Relaxed structures from a DFT study of N on O's site in amorphous In-Zn oxide (In:Zn = 1:3)

They can include metastable forms and reference structures, such as a clean host or a free molecule. Learned potentials proposed many of the starting structures, and made any amorphous part.

A periodic cell (In18NO80Zn54, charge +1), relaxed in r2SCAN:
153
Lattice="12.2725 0 0 0 12.2725 0 0 0 12.2725" pbc="T T T"
Zn 2.097 0.563 0.042
Zn 2.438 9.398 0.122
O 6.943 1.925 0.241
O 9.951 6.452 0.227
O 0.111 12.18 0.27
Zn 3.143 3.196 0.432
In 9.013 1.664 0.457
Zn 5.384 5.004 0.613
O 4.729 6.85 0.62
In 10.572 4.545 0.834
O 10.912 2.475 0.898
Zn 9.311 8.204 0.932
O 0.397 4.517 1.117
O 7.25 5.238 1.242
O 1.924 7.373 1.295
N 10.293 9.943 1.381
Zn 5.119 11.139 1.433
O 2.037 1.921 1.509
O 3.879 9.623 1.482
Zn 5.676 2.287 1.682
Zn 0.166 8.323 1.659
O 4.435 3.766 1.818
Zn 0.292 2.635 2.15
O 8.86 0.587 2.231
O 7.041 10.698 2.189
Zn 0.237 11.828 2.204
O 11.522 10.01 2.31
O 4.998 0.514 2.414
Zn 1.084 5.778 2.375
Zn 7.082 6.704 2.41
In 3.769 7.477 2.439
Zn 9.049 10.878 2.487
O 8.47 8.048 2.74
O 9.909 4.697 2.808
Zn 3.139 1.083 2.927
Zn 7.984 4.181 2.878
Zn 7.036 0.468 2.978
O 11.959 7.083 3.12
O 11.935 1.092 3.211
O 6.988 2.609 3.172
Zn 3.242 10.233 3.24
O 2.024 11.691 3.198
O 2.757 5.799 3.289
O 5.67 7.494 3.458
In 6.744 9.302 3.719
Zn 10.079 0.862 3.766
In 9.858 6.742 3.78
In 3.718 4.163 3.902
O 2.708 8.5 3.993
O 7.887 5.731 4.132
O 0.481 3.609 4.248
O 3.885 2.136 4.429
Zn 10.847 3.938 4.364
O 9.399 11.321 4.438
Zn 0.96 7.849 4.505
O 4.853 10.092 4.479
O 6.665 0.353 4.902
Zn 4.892 11.958 5.023
Zn 0.075 1.768 5.088
In 6.126 2.52 5.097
O 5.419 4.578 5.051
Zn 1.521 11.428 5.094
O 10.271 2.225 5.168
Zn 6.253 6.336 5.162
O 10.259 8.218 5.293
Zn 3.809 8.558 5.537
O 0.671 9.591 5.497
In 10.916 10.288 5.467
O 10.324 5.366 5.623
O 7.515 9.486 5.67
O 12.05 12.085 5.652
Zn 1.024 4.722 5.817
Zn 8.417 4.883 5.913
Zn 7.954 11.468 5.893
O 3.196 12.177 5.928
O 2.898 4.267 5.973
O 0.944 6.678 6.066
O 7.678 3.172 6.402
Zn 11.4 7.001 6.373
O 5.052 7.361 6.414
In 3.191 2.242 6.57
Zn 4.139 5.483 6.828
O 7.685 6.462 6.765
O 1.134 1.892 6.856
Zn 6.034 9.029 6.88
O 5.235 1.845 6.968
In 9.391 2.048 7.044
In 8.868 8.263 6.95
Zn 1.298 9.354 7.31
O 3.308 9.181 7.406
Zn 0.174 0.202 7.509
O 8.239 0.272 7.55
O 10.062 10.056 7.465
O 5.761 10.891 7.53
O 0.164 4.596 7.72
In 3.619 11.251 7.744
Zn 10.528 5.085 7.855
Zn 6.442 3.133 8.011
O 10.349 7.048 8.045
Zn 6.252 0.532 8.143
O 5.534 4.788 8.133
O 1.513 11.197 8.132
O 10.925 1.16 8.229
O 9.407 3.679 8.418
Zn 1.017 6.284 8.359
O 2.979 6.131 8.463
O 7.358 8.537 8.485
O 2.935 3.096 8.748
In 6.876 6.35 8.695
O 0.611 8.262 8.689
In 0.717 2.831 8.759
Zn 11.133 9.161 8.86
In 3.784 7.987 9.116
Zn 6.584 10.266 9.226
In 9.632 11.951 9.177
O 4.368 0.116 9.311
O 6.68 1.923 9.562
In 4.064 4.727 9.741
O 11.47 11.001 9.838
Zn 3.203 1.584 9.896
O 5.271 6.748 9.992
Zn 1.104 11.513 10.018
Zn 9.975 2.989 10.089
O 1.246 1.202 10.186
O 8.388 6.422 10.152
O 5.09 9.407 10.163
O 8.164 10.766 10.238
Zn 8.424 8.569 10.262
O 0.022 6.159 10.351
Zn 10.423 6.687 10.41
O 11.888 3.297 10.528
O 10.318 8.667 10.601
Zn 0.73 7.941 10.655
Zn 4.253 11.017 10.793
O 9.85 1.079 10.875
O 2.691 8.045 10.892
Zn 7.142 3.253 10.968
O 5.523 4.199 11.15
Zn 5.677 1.124 11.191
Zn 0.705 4.683 11.398
O 2.464 11.12 11.403
Zn 11.816 1.514 11.522
O 2.677 4.691 11.464
Zn 5.684 7.926 11.528
O 8.944 3.757 11.638
O 3.832 1.616 11.728
In 11.191 10.46 11.817
Zn 8.164 5.672 11.881
O 5.761 11.563 11.92
Zn 2.899 6.521 12.078
O 7.53 8.565 12.081
Zn 7.3 10.479 12.055
O 0.458 9.1 12.17

A periodic cell (In18NO80Zn54, charge +1), relaxed in HSE06:
153
Lattice="12.2725 0 0 0 12.2725 0 0 0 12.2725" pbc="T T T"
Zn 2.098 0.573 0.014
Zn 2.445 9.405 0.118
O 6.957 1.93 0.241
O 9.952 6.445 0.233
O 0.113 12.183 0.259
Zn 3.162 3.19 0.432
In 9.016 1.666 0.462
Zn 5.389 5.009 0.618
O 4.729 6.857 0.628
O 10.898 2.487 0.891
In 10.563 4.548 0.857
Zn 9.305 8.22 0.925
O 0.376 4.524 1.12
O 7.249 5.251 1.25
O 1.924 7.379 1.299
N 10.309 9.954 1.373
Zn 5.161 11.123 1.446
O 2.039 1.917 1.497
O 3.886 9.625 1.489
Zn 5.693 2.277 1.699
Zn 0.165 8.327 1.657
O 4.452 3.757 1.814
Zn 0.292 2.624 2.137
O 8.861 0.577 2.22
Zn 0.242 11.834 2.199
O 11.511 10.015 2.279
O 7.037 10.693 2.265
O 5.004 0.51 2.411
Zn 1.083 5.787 2.372
Zn 7.093 6.718 2.419
In 3.764 7.475 2.439
Zn 9.042 10.864 2.489
O 8.487 8.045 2.739
O 9.901 4.702 2.818
Zn 3.145 1.075 2.92
Zn 7.964 4.197 2.885
Zn 7.042 0.453 2.999
O 11.953 7.085 3.119
O 11.93 1.093 3.206
O 7.003 2.598 3.186
Zn 3.242 10.22 3.24
O 2.028 11.683 3.203
O 2.778 5.776 3.253
O 5.665 7.498 3.453
In 6.726 9.289 3.744
Zn 10.078 0.851 3.766
In 9.856 6.742 3.783
In 3.741 4.165 3.898
O 2.701 8.486 3.988
O 7.89 5.745 4.139
O 0.463 3.607 4.276
O 3.87 2.147 4.424
Zn 10.831 3.932 4.377
O 9.416 11.31 4.446
Zn 0.948 7.854 4.513
O 4.841 10.077 4.503
O 6.667 0.356 4.922
O 5.442 4.555 5.019
Zn 0.055 1.771 5.093
In 6.133 2.513 5.096
Zn 1.52 11.431 5.096
Zn 4.909 11.932 5.065
O 10.252 2.215 5.176
Zn 6.237 6.325 5.16
O 10.256 8.213 5.287
Zn 3.79 8.558 5.542
O 0.662 9.594 5.508
In 10.919 10.287 5.484
O 10.311 5.36 5.632
O 7.521 9.472 5.668
O 12.055 12.086 5.654
Zn 1.036 4.723 5.825
Zn 8.401 4.887 5.919
Zn 7.967 11.461 5.894
O 3.198 12.176 5.94
O 2.918 4.277 5.969
O 0.935 6.68 6.069
O 7.672 3.167 6.407
Zn 11.389 6.995 6.369
O 5.036 7.356 6.403
In 3.191 2.253 6.548
O 7.67 6.464 6.773
O 1.149 1.903 6.874
Zn 4.116 5.503 6.861
In 8.872 8.244 6.942
Zn 6.038 9.015 6.866
O 5.221 1.854 6.953
In 9.379 2.042 7.047
Zn 1.299 9.356 7.322
O 3.308 9.177 7.426
O 10.06 10.03 7.449
Zn 0.177 0.217 7.507
O 5.744 10.888 7.503
O 8.235 0.273 7.553
O 0.18 4.598 7.732
In 3.608 11.244 7.742
Zn 10.539 5.069 7.842
Zn 6.418 3.139 8
O 10.341 7.034 8.04
Zn 6.242 0.538 8.128
O 5.529 4.802 8.145
O 1.512 11.198 8.133
O 10.9 1.134 8.219
O 9.423 3.663 8.411
Zn 1.011 6.292 8.375
O 2.978 6.142 8.492
O 7.36 8.527 8.47
In 6.873 6.353 8.698
O 0.592 8.269 8.693
In 0.76 2.852 8.765
O 2.952 3.113 8.755
Zn 11.114 9.163 8.868
In 3.785 7.993 9.131
Zn 6.576 10.248 9.181
In 9.629 11.969 9.183
O 4.367 0.102 9.291
O 6.657 1.93 9.556
In 4.07 4.736 9.754
Zn 3.216 1.577 9.875
O 11.452 11.007 9.853
O 5.273 6.766 9.981
Zn 1.098 11.516 10.015
Zn 9.989 2.997 10.094
O 1.258 1.203 10.172
O 8.375 6.419 10.15
Zn 8.422 8.545 10.246
O 5.091 9.417 10.158
O 8.16 10.774 10.18
O 0.027 6.162 10.366
Zn 10.428 6.695 10.433
O 11.908 3.289 10.514
O 10.308 8.668 10.607
Zn 0.739 7.946 10.653
Zn 4.261 11.033 10.791
O 9.836 1.083 10.883
O 2.697 8.049 10.894
Zn 7.14 3.245 10.966
O 5.542 4.232 11.142
Zn 5.684 1.129 11.202
Zn 0.707 4.681 11.407
O 2.47 11.12 11.395
Zn 11.803 1.51 11.509
O 2.684 4.697 11.47
Zn 5.677 7.931 11.529
O 8.947 3.762 11.637
O 3.837 1.621 11.707
In 11.205 10.458 11.822
Zn 8.176 5.662 11.884
O 5.768 11.566 11.927
Zn 7.301 10.489 11.951
Zn 2.907 6.528 12.085
O 7.527 8.586 12.064
O 0.462 9.104 12.166

A periodic cell (In18NO80Zn54, net moment 1 μB), relaxed in r2SCAN:
153
Lattice="12.2725 0 0 0 12.2725 0 0 0 12.2725" pbc="T T T"
Zn 2.071 0.511 0.102
O 0.245 9.125 0.107
O 6.978 1.849 0.224
O 9.858 6.454 0.197
Zn 2.329 9.319 0.263
Zn 3.189 3.135 0.436
O 0.048 12.155 0.375
In 9.043 1.582 0.468
Zn 5.375 4.973 0.633
O 4.683 6.801 0.602
N 9.34 10.189 0.612
In 10.523 4.557 0.81
Zn 9.069 8.201 0.76
O 10.91 2.488 0.881
O 0.353 4.554 1.131
O 7.244 5.217 1.247
O 1.924 7.49 1.313
Zn 5.28 11.052 1.433
O 2.04 1.906 1.515
O 3.932 9.606 1.509
Zn 5.728 2.201 1.694
O 4.481 3.69 1.82
Zn 12.152 8.618 1.921
Zn 0.3 2.667 2.137
O 8.966 0.463 2.217
Zn 1.057 5.915 2.286
Zn 0.207 11.818 2.34
O 5.027 0.461 2.371
Zn 7.113 6.695 2.411
In 3.791 7.474 2.434
O 7.071 10.694 2.367
Zn 9.355 10.737 2.509
O 8.53 8.048 2.688
O 9.921 4.681 2.809
O 11.373 10.213 2.848
Zn 3.196 1.032 2.913
Zn 7.976 4.154 2.88
Zn 7.13 0.344 3.025
O 11.949 7.131 3.147
O 11.943 1.167 3.227
O 7.085 2.51 3.156
O 2.751 5.761 3.192
O 2.061 11.674 3.227
Zn 3.307 10.231 3.257
O 5.695 7.471 3.459
Zn 10.087 0.86 3.784
In 9.853 6.715 3.759
In 6.75 9.274 3.78
In 3.693 4.137 3.879
O 2.734 8.477 3.993
O 7.895 5.724 4.114
O 0.502 3.607 4.315
O 3.875 2.114 4.428
Zn 10.869 3.915 4.359
Zn 1.012 7.816 4.535
O 9.37 11.325 4.464
O 4.848 10.042 4.572
O 6.677 0.331 4.943
O 5.464 4.512 4.911
Zn 0.097 1.757 5.104
In 6.128 2.472 5.06
Zn 1.578 11.394 5.126
O 10.272 2.214 5.18
Zn 6.217 6.28 5.158
In 10.99 10.231 5.247
Zn 4.955 11.87 5.202
O 10.248 8.169 5.277
O 0.731 9.556 5.534
O 10.315 5.317 5.636
Zn 3.775 8.548 5.575
O 12.089 12.056 5.614
O 7.512 9.454 5.715
Zn 1.037 4.702 5.872
Zn 8.395 4.869 5.9
Zn 8.002 11.432 5.913
O 2.928 4.256 5.98
O 3.214 12.153 6.004
O 0.945 6.656 6.083
O 7.658 3.16 6.396
Zn 11.396 6.968 6.356
O 5.01 7.302 6.414
In 3.202 2.211 6.57
O 7.658 6.449 6.744
O 1.148 1.853 6.882
Zn 4.04 5.531 6.888
Zn 6.005 8.991 6.894
O 5.237 1.808 6.966
In 9.376 2.03 7.038
In 8.877 8.253 6.953
O 3.261 9.14 7.429
Zn 1.246 9.309 7.36
O 10.111 10.03 7.386
Zn 0.156 0.138 7.48
O 8.24 0.266 7.539
O 5.715 10.881 7.509
O 0.16 4.559 7.753
Zn 10.508 5.017 7.797
In 3.589 11.2 7.827
Zn 6.411 3.111 7.998
O 10.344 6.983 8.028
Zn 6.265 0.494 8.142
O 5.476 4.758 8.113
O 10.936 1.13 8.212
O 1.488 11.164 8.18
O 9.403 3.629 8.428
O 2.879 6.08 8.511
Zn 0.91 6.253 8.497
O 7.294 8.499 8.46
In 6.793 6.343 8.662
In 0.716 2.769 8.774
O 2.931 3.044 8.783
O 0.6 8.246 8.787
Zn 11.126 9.18 8.831
In 9.641 11.913 9.13
In 3.607 7.959 9.173
Zn 6.473 10.22 9.258
O 4.354 0.043 9.397
O 6.656 1.889 9.551
In 4.044 4.701 9.766
Zn 3.217 1.546 9.944
O 11.472 10.976 9.853
O 5.16 6.721 9.956
Zn 9.97 2.949 10.102
O 8.326 6.342 10.089
O 4.937 9.381 10.11
O 8.137 10.732 10.059
Zn 1.103 11.469 10.067
Zn 8.385 8.559 10.199
O 1.254 1.155 10.277
Zn 10.332 6.626 10.311
O 12.23 6.139 10.413
O 11.892 3.263 10.523
O 10.293 8.596 10.514
Zn 0.536 7.959 10.819
O 9.871 1.034 10.869
Zn 4.226 10.966 10.935
Zn 7.127 3.188 10.973
O 2.524 8.023 10.954
Zn 5.713 1 11.201
O 5.536 4.19 11.152
Zn 0.688 4.643 11.416
O 2.661 4.652 11.499
Zn 5.581 7.907 11.486
O 2.413 11.041 11.512
Zn 11.827 1.494 11.552
O 8.93 3.727 11.632
O 3.874 1.533 11.763
Zn 8.098 5.631 11.834
O 7.367 8.498 11.915
In 11.092 10.549 11.851
O 5.897 11.42 11.886
Zn 7.625 10.569 12.047
Zn 2.833 6.495 12.121

A periodic cell (In18NO80Zn54, net moment 1 μB), relaxed in HSE06:
153
Lattice="12.2725 0 0 0 12.2725 0 0 0 12.2725" pbc="T T T"
Zn 2.074 0.52 0.074
O 0.243 9.125 0.116
O 6.997 1.845 0.232
O 9.869 6.435 0.187
Zn 2.334 9.316 0.258
Zn 3.204 3.133 0.437
O 0.048 12.165 0.371
In 9.051 1.574 0.479
Zn 5.387 4.982 0.641
O 4.691 6.81 0.606
N 9.343 10.207 0.552
Zn 9.06 8.187 0.743
In 10.515 4.556 0.83
O 10.897 2.497 0.87
O 0.336 4.557 1.132
O 7.249 5.24 1.259
O 1.937 7.487 1.307
Zn 5.295 11.046 1.439
O 2.044 1.902 1.503
O 3.935 9.607 1.516
Zn 5.749 2.198 1.712
O 4.498 3.684 1.814
Zn 12.135 8.632 1.933
Zn 0.299 2.65 2.118
O 8.973 0.43 2.203
Zn 1.064 5.922 2.277
Zn 0.198 11.823 2.349
O 5.039 0.457 2.373
Zn 7.138 6.725 2.42
In 3.787 7.471 2.43
O 7.086 10.666 2.391
Zn 9.331 10.695 2.536
O 8.58 8.049 2.669
O 9.917 4.685 2.818
O 11.356 10.221 2.836
Zn 3.202 1.028 2.907
Zn 7.957 4.176 2.887
Zn 7.14 0.329 3.033
O 11.952 7.132 3.144
O 11.931 1.174 3.226
O 7.105 2.507 3.168
O 2.773 5.741 3.163
O 2.061 11.673 3.232
Zn 3.29 10.216 3.253
O 5.696 7.484 3.448
Zn 10.084 0.837 3.789
In 9.863 6.713 3.758
In 6.704 9.284 3.804
In 3.721 4.141 3.874
O 2.728 8.461 3.988
O 7.904 5.748 4.119
O 3.867 2.126 4.419
O 0.483 3.602 4.352
Zn 10.852 3.905 4.373
Zn 1 7.822 4.541
O 9.379 11.322 4.499
O 4.826 10.043 4.585
O 6.678 0.329 4.948
O 5.494 4.494 4.875
Zn 0.074 1.762 5.112
In 6.143 2.465 5.057
Zn 1.574 11.4 5.126
O 10.248 2.201 5.189
Zn 6.208 6.276 5.153
Zn 4.965 11.86 5.236
O 10.247 8.159 5.269
In 10.987 10.23 5.269
O 0.72 9.56 5.539
O 10.305 5.308 5.648
Zn 3.754 8.545 5.578
O 12.093 12.061 5.616
O 7.508 9.438 5.707
Zn 1.053 4.709 5.878
Zn 8.384 4.875 5.906
Zn 8.005 11.425 5.928
O 2.952 4.262 5.973
O 3.213 12.158 6.011
O 0.936 6.661 6.085
O 7.652 3.157 6.402
Zn 11.384 6.962 6.359
O 4.996 7.3 6.398
In 3.201 2.217 6.542
O 7.642 6.451 6.751
O 5.224 1.815 6.947
O 1.164 1.863 6.911
Zn 4.024 5.542 6.921
In 8.878 8.232 6.94
Zn 6.009 8.973 6.889
In 9.361 2.018 7.042
O 3.259 9.135 7.445
Zn 1.245 9.311 7.368
O 10.109 9.993 7.365
Zn 0.15 0.155 7.483
O 5.698 10.875 7.489
O 8.223 0.268 7.552
O 0.184 4.567 7.765
Zn 10.528 4.995 7.784
In 3.576 11.193 7.817
Zn 6.387 3.114 7.986
O 10.332 6.964 8.027
Zn 6.248 0.501 8.135
O 5.477 4.771 8.127
O 10.895 1.09 8.202
O 1.485 11.166 8.172
O 9.423 3.61 8.418
O 7.297 8.493 8.447
O 2.884 6.09 8.535
Zn 0.91 6.266 8.516
In 6.796 6.345 8.668
In 0.775 2.804 8.785
O 2.955 3.064 8.797
O 0.576 8.257 8.788
Zn 11.103 9.186 8.844
In 3.612 7.964 9.184
Zn 6.464 10.206 9.23
In 9.624 11.931 9.154
O 4.344 0.028 9.372
O 6.625 1.895 9.55
In 4.059 4.713 9.782
Zn 3.234 1.541 9.928
O 5.163 6.734 9.946
O 11.457 10.985 9.863
O 8.122 10.741 10.028
Zn 9.985 2.959 10.107
O 8.315 6.342 10.085
O 4.934 9.383 10.106
Zn 1.101 11.476 10.054
Zn 8.382 8.549 10.187
O 1.267 1.158 10.269
Zn 10.334 6.634 10.313
O 12.235 6.142 10.422
O 11.915 3.258 10.506
O 10.282 8.598 10.528
Zn 0.538 7.962 10.821
O 9.86 1.04 10.88
O 2.524 8.026 10.947
Zn 4.223 10.973 10.921
Zn 7.126 3.174 10.977
O 5.561 4.223 11.15
Zn 5.718 1.002 11.218
Zn 0.69 4.648 11.425
Zn 11.819 1.494 11.534
O 2.67 4.659 11.501
Zn 5.587 7.909 11.484
O 2.411 11.038 11.502
O 8.932 3.728 11.628
O 3.879 1.539 11.748
Zn 8.111 5.617 11.832
O 7.375 8.505 11.906
In 11.126 10.563 11.858
O 5.882 11.424 11.89
Zn 7.611 10.574 11.997
Zn 2.853 6.503 12.117

A periodic cell (In18NO80Zn54, charge -1), relaxed in r2SCAN:
153
Lattice="12.2725 0 0 0 12.2725 0 0 0 12.2725" pbc="T T T"
Zn 2.082 0.515 0.124
O 0.263 9.129 0.082
O 6.957 1.887 0.211
O 9.849 6.466 0.22
Zn 2.325 9.331 0.237
Zn 3.174 3.148 0.431
O 0.08 12.16 0.39
In 9.021 1.601 0.466
Zn 5.351 4.993 0.611
O 4.637 6.808 0.59
N 9.347 10.199 0.684
In 10.518 4.566 0.799
Zn 9.113 8.25 0.765
O 10.903 2.491 0.874
O 0.351 4.543 1.121
O 7.219 5.219 1.223
O 1.886 7.483 1.335
Zn 5.267 11.057 1.415
O 2.052 1.918 1.528
O 3.907 9.614 1.509
Zn 5.706 2.256 1.663
O 4.448 3.734 1.821
Zn 0.037 8.588 1.939
Zn 0.293 2.647 2.119
O 5.03 0.504 2.31
O 8.857 0.616 2.27
Zn 1.044 5.867 2.322
Zn 7.101 6.7 2.378
In 3.773 7.479 2.431
O 6.987 10.726 2.407
Zn 0.264 11.785 2.366
Zn 9.197 10.843 2.457
O 8.495 8.038 2.696
O 9.902 4.663 2.799
Zn 3.232 1.05 2.928
Zn 7.964 4.161 2.865
Zn 7.028 0.398 3.031
O 11.704 10.127 2.966
O 11.948 1.148 3.211
O 6.982 2.59 3.179
O 2.744 5.768 3.214
O 11.953 7.074 3.17
Zn 3.342 10.237 3.283
O 2.136 11.708 3.266
O 5.684 7.466 3.442
In 9.849 6.715 3.733
Zn 10.088 0.873 3.75
In 6.766 9.258 3.778
In 3.687 4.144 3.896
O 2.743 8.476 3.998
O 7.881 5.72 4.104
O 0.496 3.596 4.299
Zn 10.862 3.901 4.343
O 3.896 2.129 4.444
O 9.415 11.308 4.398
Zn 1.017 7.813 4.541
O 4.863 10.02 4.614
O 6.691 0.345 4.971
O 5.405 4.561 5.022
Zn 0.104 1.734 5.089
In 6.103 2.49 5.091
Zn 6.229 6.316 5.144
In 11.069 10.198 5.111
Zn 1.622 11.38 5.142
O 10.286 2.199 5.18
O 10.256 8.161 5.257
Zn 5.031 11.796 5.364
O 10.309 5.296 5.621
Zn 3.761 8.538 5.596
O 0.79 9.542 5.57
O 12.119 12.036 5.597
O 7.535 9.474 5.711
Zn 1.022 4.681 5.868
Zn 8.385 4.88 5.888
Zn 8.077 11.442 5.871
O 2.899 4.224 5.99
O 0.941 6.633 6.084
O 3.242 12.153 6.058
Zn 11.39 6.953 6.332
O 7.665 3.166 6.392
O 5.021 7.313 6.426
In 3.199 2.186 6.585
O 7.668 6.471 6.727
Zn 4.098 5.473 6.839
O 1.142 1.831 6.876
In 8.903 8.277 6.95
Zn 6.021 9.001 6.879
O 5.244 1.818 6.991
In 9.382 2.02 7.031
O 3.255 9.138 7.443
Zn 1.238 9.307 7.391
O 10.141 10.036 7.362
Zn 0.146 0.107 7.465
O 8.254 0.258 7.524
O 5.696 10.896 7.486
O 0.151 4.532 7.746
Zn 10.503 4.986 7.761
In 3.571 11.186 7.886
Zn 6.444 3.113 8.013
O 10.339 6.944 7.998
Zn 6.282 0.494 8.149
O 5.496 4.751 8.122
O 10.946 1.119 8.211
O 1.472 11.158 8.221
O 9.399 3.61 8.423
O 2.884 6.061 8.478
Zn 0.912 6.236 8.471
O 7.303 8.506 8.452
In 6.792 6.362 8.645
In 0.697 2.739 8.768
O 2.921 3.03 8.781
O 0.591 8.225 8.787
Zn 11.135 9.216 8.826
In 9.643 11.913 9.143
In 3.589 7.938 9.166
Zn 6.47 10.208 9.252
O 4.378 0.059 9.41
O 6.688 1.891 9.555
In 4.028 4.7 9.746
O 5.151 6.716 9.941
O 11.452 10.979 9.905
Zn 3.213 1.546 9.957
O 8.131 10.732 10.033
Zn 9.957 2.955 10.11
O 8.33 6.306 10.059
O 4.911 9.387 10.073
Zn 1.073 11.473 10.109
Zn 10.326 6.606 10.211
Zn 8.398 8.568 10.223
O 1.252 1.158 10.278
O 12.22 6.121 10.393
O 11.88 3.248 10.519
O 10.308 8.556 10.46
Zn 0.492 7.954 10.81
O 9.858 1.046 10.873
O 2.504 8.014 10.949
Zn 4.247 10.967 10.944
Zn 7.116 3.224 10.972
O 5.495 4.176 11.148
Zn 5.72 0.998 11.203
Zn 0.671 4.633 11.402
O 2.642 4.655 11.487
Zn 5.569 7.893 11.469
O 2.434 11.057 11.509
Zn 11.817 1.482 11.563
O 8.922 3.741 11.633
O 3.875 1.542 11.77
Zn 8.105 5.688 11.838
O 7.343 8.444 11.895
In 11.065 10.542 11.917
O 5.921 11.41 11.874
Zn 7.666 10.544 12.046
Zn 2.787 6.494 12.123

A periodic cell (In18NO80Zn54, charge -1), relaxed in HSE06:
153
Lattice="12.2725 0 0 0 12.2725 0 0 0 12.2725" pbc="T T T"
Zn 2.084 0.523 0.097
O 0.255 9.134 0.083
O 6.977 1.904 0.222
Zn 2.322 9.329 0.219
O 9.841 6.477 0.324
Zn 3.188 3.147 0.427
O 0.08 12.172 0.392
In 9.026 1.628 0.493
Zn 5.354 5.004 0.609
O 4.634 6.82 0.591
N 9.356 10.214 0.673
In 10.521 4.587 0.83
Zn 9.111 8.271 0.779
O 10.898 2.516 0.871
O 0.343 4.552 1.115
O 7.212 5.235 1.229
O 1.891 7.487 1.332
Zn 5.283 11.057 1.416
O 2.056 1.916 1.516
O 3.909 9.617 1.506
Zn 5.717 2.257 1.681
O 4.458 3.733 1.816
Zn 0.033 8.587 1.94
Zn 0.295 2.633 2.109
O 5.038 0.503 2.312
O 8.856 0.622 2.274
Zn 1.052 5.873 2.314
Zn 7.103 6.719 2.379
In 3.766 7.48 2.426
O 6.988 10.717 2.431
Zn 0.273 11.788 2.382
Zn 9.171 10.845 2.452
O 8.487 8.054 2.711
O 9.895 4.654 2.817
Zn 3.237 1.051 2.924
Zn 7.938 4.181 2.865
Zn 7.028 0.393 3.05
O 11.718 10.124 2.976
O 11.937 1.15 3.21
O 6.989 2.587 3.196
O 2.764 5.751 3.191
O 11.952 7.068 3.164
Zn 3.34 10.224 3.276
O 2.147 11.707 3.276
O 5.674 7.476 3.435
In 9.841 6.709 3.704
Zn 10.088 0.851 3.767
In 6.752 9.253 3.788
In 3.719 4.152 3.892
O 2.74 8.465 3.993
O 7.884 5.737 4.105
O 0.48 3.581 4.327
O 3.892 2.141 4.44
Zn 10.847 3.877 4.354
O 9.422 11.293 4.405
Zn 1.011 7.816 4.544
O 4.858 10.015 4.618
O 6.695 0.343 4.988
O 5.434 4.543 4.995
Zn 0.087 1.728 5.099
In 6.11 2.482 5.096
Zn 6.213 6.315 5.138
In 11.068 10.181 5.115
Zn 1.619 11.378 5.145
O 10.27 2.177 5.202
O 10.249 8.128 5.227
Zn 5.043 11.777 5.39
O 10.296 5.261 5.63
Zn 3.754 8.545 5.595
O 0.786 9.539 5.573
O 12.122 12.032 5.598
O 7.532 9.457 5.704
Zn 1.045 4.679 5.867
Zn 8.364 4.884 5.888
Zn 8.088 11.425 5.884
O 2.927 4.228 5.985
O 0.931 6.629 6.08
O 3.244 12.15 6.067
Zn 11.375 6.93 6.306
O 7.66 3.159 6.401
O 5.007 7.313 6.415
In 3.2 2.189 6.563
O 7.645 6.472 6.731
O 1.158 1.829 6.905
Zn 4.084 5.49 6.872
In 8.905 8.248 6.923
Zn 6.032 8.984 6.879
O 5.232 1.825 6.983
In 9.361 1.999 7.04
O 10.159 9.972 7.289
Zn 1.241 9.302 7.395
Zn 0.131 0.111 7.466
O 8.242 0.248 7.544
O 3.253 9.134 7.46
O 5.684 10.882 7.484
Zn 10.542 4.913 7.693
O 0.191 4.524 7.75
In 3.558 11.179 7.88
Zn 6.423 3.116 8.01
O 10.316 6.881 7.963
Zn 6.264 0.498 8.147
O 5.499 4.766 8.136
O 10.908 1.081 8.21
O 1.464 11.155 8.221
O 9.419 3.585 8.417
O 7.318 8.499 8.445
O 2.888 6.073 8.498
Zn 0.912 6.249 8.475
In 6.797 6.366 8.654
In 0.756 2.758 8.78
O 2.946 3.044 8.791
O 0.545 8.232 8.774
Zn 11.114 9.273 8.825
In 3.591 7.944 9.18
Zn 6.47 10.187 9.24
In 9.612 11.973 9.21
O 4.373 0.045 9.385
O 6.675 1.898 9.56
In 4.036 4.712 9.757
Zn 3.236 1.54 9.947
O 5.155 6.73 9.933
O 11.421 11.001 9.931
Zn 10.328 6.608 10.042
O 8.128 10.736 10.021
Zn 9.975 2.991 10.126
O 8.33 6.303 10.057
O 4.906 9.388 10.079
Zn 1.064 11.48 10.103
Zn 8.408 8.556 10.225
O 1.271 1.16 10.28
O 12.203 6.115 10.384
O 10.316 8.531 10.431
O 11.906 3.238 10.502
Zn 0.45 7.956 10.801
O 9.841 1.074 10.902
O 2.477 8.012 10.931
Zn 4.252 10.982 10.934
Zn 7.119 3.232 10.982
O 5.501 4.196 11.142
Zn 5.74 1.006 11.223
Zn 0.668 4.642 11.399
O 2.644 4.664 11.484
Zn 5.569 7.903 11.47
O 2.435 11.057 11.498
Zn 11.811 1.489 11.561
O 8.931 3.766 11.64
O 3.889 1.545 11.76
Zn 8.154 5.713 11.857
O 7.347 8.446 11.887
In 11.081 10.561 11.946
O 5.924 11.416 11.875
Zn 7.676 10.543 12.022
Zn 2.794 6.508 12.115
